Relaxed structures: RbKZrCl6

In RbKZrCl6, every Zr atom was replaced by Ti, Sn or Hf. Each began in the structure of RbKZrCl6, and the atoms and the lattice relaxed within its symmetry.

RbKZrCl6 (I-4), relaxed in r2SCAN (our DFT code):
{"group": "I-4", "cell": {"a": 7.102, "c": 10.445}, "sites": [["Cl", "4e", 0, 0, 0.2376], ["Cl", "8g", 0.1993, 0.285, 0.9944], ["K", "2d", 0, 0.5, 0.75], ["Rb", "2c", 0, 0.5, 0.25], ["Zr", "2a", 0, 0, 0]]}

RbKZrCl6 (I-4), relaxed in PBEsol (our DFT code):
{"group": "I-4", "cell": {"a": 7.045, "c": 10.355}, "sites": [["Cl", "4e", 0, 0, 0.2382], ["Cl", "8g", 0.1972, 0.2874, 0.9942], ["K", "2d", 0, 0.5, 0.75], ["Rb", "2c", 0, 0.5, 0.25], ["Zr", "2a", 0, 0, 0]]}

RbKZrCl6 (I-4), relaxed in LAK (VASP):
{"group": "I-4", "cell": {"a": 7.01, "c": 10.371}, "sites": [["Cl", "4e", 0, 0, 0.2408], ["Cl", "8g", 0.2028, 0.29, 0.9936], ["K", "2d", 0, 0.5, 0.75], ["Rb", "2c", 0, 0.5, 0.25], ["Zr", "2a", 0, 0, 0]]}

RbKZrCl6 (I-4), relaxed in HSE06 (our DFT code):
{"group": "I-4", "cell": {"a": 7.251, "c": 10.585}, "sites": [["Cl", "4e", 0, 0, 0.2336], ["Cl", "8g", 0.186, 0.2846, 0.9944], ["K", "2d", 0, 0.5, 0.75], ["Rb", "2c", 0, 0.5, 0.25], ["Zr", "2a", 0, 0, 0]]}

RbKTiCl6 (I-4), relaxed in PBEsol (our DFT code):
{"group": "I-4", "cell": {"a": 6.944, "c": 9.823}, "sites": [["Cl", "4e", 0, 0, 0.2377], ["Cl", "8g", 0.2344, 0.2412, 0.9994], ["K", "2d", 0, 0.5, 0.75], ["Rb", "2c", 0, 0.5, 0.25], ["Ti", "2a", 0, 0, 0]]}

RbKTiCl6 (I-4), relaxed in LAK (VASP):
{"group": "I-4", "cell": {"a": 6.947, "c": 9.828}, "sites": [["Cl", "4e", 0, 0, 0.2401], ["Cl", "8g", 0.2388, 0.7586, 0.9997], ["K", "2d", 0, 0.5, 0.75], ["Rb", "2c", 0, 0.5, 0.25], ["Ti", "2a", 0, 0, 0]]}

RbKTiCl6 (I-4), relaxed in HSE06 (our DFT code):
{"group": "I-4", "cell": {"a": 7.118, "c": 10.091}, "sites": [["Cl", "4e", 0, 0, 0.2319], ["Cl", "8g", 0.2219, 0.2424, 0.9986], ["K", "2d", 0, 0.5, 0.75], ["Rb", "2c", 0, 0.5, 0.25], ["Ti", "2a", 0, 0, 0]]}

RbKSnCl6 (I-4), relaxed in PBEsol (our DFT code):
{"group": "I-4", "cell": {"a": 7.039, "c": 10.264}, "sites": [["Cl", "4e", 0, 0, 0.2389], ["Cl", "8g", 0.2081, 0.2779, 0.9964], ["K", "2d", 0, 0.5, 0.75], ["Rb", "2c", 0, 0.5, 0.25], ["Sn", "2a", 0, 0, 0]]}

RbKSnCl6 (I-4), relaxed in LAK (VASP):
{"group": "I-4", "cell": {"a": 6.996, "c": 10.239}, "sites": [["Cl", "4e", 0, 0, 0.2406], ["Cl", "8g", 0.2127, 0.2785, 0.9957], ["K", "2d", 0, 0.5, 0.75], ["Rb", "2c", 0, 0.5, 0.25], ["Sn", "2a", 0, 0, 0]]}

RbKSnCl6 (I-4), relaxed in HSE06 (our DFT code):
{"group": "I-4", "cell": {"a": 7.216, "c": 10.481}, "sites": [["Cl", "4e", 0, 0, 0.2334], ["Cl", "8g", 0.1974, 0.2746, 0.9965], ["K", "2d", 0, 0.5, 0.75], ["Rb", "2c", 0, 0.5, 0.25], ["Sn", "2a", 0, 0, 0]]}

RbKHfCl6 (I-4), relaxed in PBEsol (our DFT code):
{"group": "I-4", "cell": {"a": 7.039, "c": 10.304}, "sites": [["Cl", "4e", 0, 0, 0.2376], ["Cl", "8g", 0.1993, 0.2835, 0.9949], ["Hf", "2a", 0, 0, 0], ["K", "2d", 0, 0.5, 0.75], ["Rb", "2c", 0, 0.5, 0.25]]}

RbKHfCl6 (I-4), relaxed in LAK (VASP):
{"group": "I-4", "cell": {"a": 7.002, "c": 10.273}, "sites": [["Cl", "4e", 0, 0, 0.24], ["Cl", "8g", 0.2062, 0.2832, 0.9944], ["Hf", "2a", 0, 0, 0], ["K", "2d", 0, 0.5, 0.75], ["Rb", "2c", 0, 0.5, 0.25]]}

RbKHfCl6 (I-4), relaxed in HSE06 (our DFT code):
{"group": "I-4", "cell": {"a": 7.243, "c": 10.562}, "sites": [["Cl", "4e", 0, 0, 0.2329], ["Cl", "8g", 0.187, 0.2824, 0.9949], ["Hf", "2a", 0, 0, 0], ["K", "2d", 0, 0.5, 0.75], ["Rb", "2c", 0, 0.5, 0.25]]}

RbKTiCl6 (I-4), held on the lattice of RbKZrCl6, relaxed in r2SCAN (our DFT code):
{"group": "I-4", "cell": {"a": 7.105, "c": 10.432}, "sites": [["Cl", "4e", 0, 0, 0.2268], ["Cl", "8g", 0.2018, 0.2623, 0.9964], ["K", "2d", 0, 0.5, 0.75], ["Rb", "2c", 0, 0.5, 0.25], ["Ti", "2a", 0, 0, 0]]}

RbKTiCl6 (I-4), held on the lattice of RbKZrCl6, relaxed in PBEsol (our DFT code):
{"group": "I-4", "cell": {"a": 7.046, "c": 10.354}, "sites": [["Cl", "4e", 0, 0, 0.2271], ["Cl", "8g", 0.1988, 0.2655, 0.9961], ["K", "2d", 0, 0.5, 0.75], ["Rb", "2c", 0, 0.5, 0.25], ["Ti", "2a", 0, 0, 0]]}

RbKTiCl6 (I-4), held on the lattice of RbKZrCl6, relaxed in LAK (VASP):
{"group": "I-4", "cell": {"a": 7.01, "c": 10.372}, "sites": [["Cl", "4e", 0, 0, 0.2296], ["Cl", "8g", 0.2066, 0.2663, 0.9959], ["K", "2d", 0, 0.5, 0.75], ["Rb", "2c", 0, 0.5, 0.25], ["Ti", "2a", 0, 0, 0]]}

RbKTiCl6 (I-4), held on the lattice of RbKZrCl6, relaxed in HSE06 (our DFT code):
{"group": "I-4", "cell": {"a": 7.254, "c": 10.592}, "sites": [["Cl", "4e", 0, 0, 0.222], ["Cl", "8g", 0.1875, 0.2629, 0.9963], ["K", "2d", 0, 0.5, 0.75], ["Rb", "2c", 0, 0.5, 0.25], ["Ti", "2a", 0, 0, 0]]}
